Relaxed point defects in MgAsBO5 (P21/c)

Each is one defect in a periodic cell, named by the atoms that it adds and removes. Nearby atoms may have rearranged, and its site needn't be the most stable one. Unless it was free, the lattice is the bulk crystal's, which may come from another functional.

One O vacancy (As16B16Mg16O79), relaxed in r2SCAN:
127
Lattice="-3.1996 7.762 -5.9866 -3.1996 -7.762 -5.9866 -18.5253 0 -12.0983" pbc="T T T"
O -24.118 1.209 -22.57
O -22.09 -0.292 -21.747
O -23.464 -2.484 -21.509
Mg -22.355 0.734 -19.862
B -19.466 -0.497 -19.56
O -20.505 0.328 -18.951
O -21.932 -5.375 -18.599
O -21.926 2.368 -18.608
O -18.828 -1.39 -18.545
As -20.222 1.866 -18.063
O -21.37 5.341 -17.555
O -18.552 1.344 -17.536
O -19.927 -4.169 -17.355
O -19.859 3.51 -17.27
O -16.886 -0.359 -17.096
Mg -17.627 -4.656 -16.966
Mg -17.732 3.136 -16.87
B -20.92 -3.382 -16.591
O -17.891 -2.687 -16.585
B -20.858 4.384 -16.564
B -17.9 0.511 -16.501
O -14.871 1.247 -16.539
O -17.91 5.111 -16.543
Mg -14.961 -0.712 -16.311
O -15.874 -4.19 -15.918
O -15.871 3.576 -15.891
O -12.856 -0.273 -15.731
O -17.298 -6.224 -15.628
O -18.897 -0.305 -15.623
O -17.295 1.538 -15.625
O -20.277 -2.446 -15.54
O -14.221 -2.438 -15.541
As -18.561 -2.042 -15.123
As -15.606 1.987 -15.064
As -15.605 -5.748 -15.043
As -12.544 -1.962 -14.996
As -18.586 5.781 -15.042
O -13.918 2.461 -14.537
O -16.878 6.25 -14.5
O -16.957 -1.567 -14.415
O -15.332 0.279 -14.361
O -18.356 -3.561 -14.192
O -18.301 4.208 -14.184
Mg -13.108 0.754 -13.817
Mg -19.263 0.721 -13.732
B -16.297 -0.509 -13.556
O -16.295 2.645 -13.559
B -13.28 3.4 -13.576
O -16.298 -5.079 -13.539
B -13.287 -4.367 -13.524
O -13.268 -1.208 -13.523
B -10.252 -0.5 -13.47
Mg -16.436 4.621 -13.277
Mg -16.626 -3.106 -13.067
O -17.358 0.31 -12.955
O -11.278 0.366 -12.891
O -14.274 4.214 -12.823
O -14.267 -3.573 -12.745
O -12.668 -5.384 -12.598
O -15.641 -1.385 -12.551
O -12.683 2.428 -12.58
O -9.673 -1.393 -12.492
As -17.038 1.895 -12.086
As -13.943 5.892 -12.078
As -13.968 -1.892 -12.029
As -10.97 1.929 -12.032
O -15.357 1.393 -11.584
O -12.276 -2.357 -11.477
O -9.284 1.45 -11.52
O -12.258 5.389 -11.517
O -10.664 -4.158 -11.32
O -10.651 3.607 -11.309
O -13.683 -0.316 -11.179
O -7.598 -0.235 -11.174
Mg -8.41 -4.573 -10.84
Mg -8.478 3.162 -10.781
O -8.55 -2.59 -10.582
B -14.716 0.507 -10.554
B -11.646 -3.357 -10.549
B -8.632 0.537 -10.536
O -11.665 1.255 -10.547
B -11.645 4.404 -10.542
O -8.642 5.119 -10.494
Mg -11.814 -0.714 -10.269
Mg -5.826 -0.782 -10.164
O -6.588 -4.204 -9.848
O -9.624 -0.275 -9.774
O -6.607 3.561 -9.841
O -8.016 -6.253 -9.559
O -10.986 -2.442 -9.574
O -8.046 1.526 -9.551
As -9.296 -1.965 -9.092
As -6.319 -5.771 -9.003
As -6.331 1.972 -9.007
O -7.611 -1.484 -8.485
O -4.647 2.432 -8.488
O -10.719 2.499 -8.549
O -7.635 6.303 -8.504
O -12.089 0.316 -8.358
O -6.023 0.299 -8.268
O -9.043 -3.546 -8.227
O -9.053 4.232 -8.158
Mg -9.841 0.772 -7.912
O -10.042 -1.196 -7.569
O -7.042 -5.09 -7.526
B -4.01 -4.382 -7.462
O -3.987 -1.223 -7.451
B -7.011 -0.499 -7.509
O -7.052 2.651 -7.534
B -4.076 3.345 -7.476
Mg -7.205 -3.128 -7.247
Mg -7.176 4.619 -7.229
O -8.039 0.325 -6.873
O -5.004 -3.579 -6.697
O -5.065 4.095 -6.741
O -6.391 -1.417 -6.514
As -4.657 5.937 -6.185
As -4.709 -1.894 -5.981
As -7.763 1.923 -6.047
O -6.084 1.447 -5.509
O -3.005 -2.357 -5.387
O -4.441 -0.312 -5.148
B -5.458 0.532 -4.52
O -2.391 1.179 -4.466
Mg -2.696 -0.766 -4.086
O -1.444 2.451 -2.458
O -2.797 0.29 -2.223
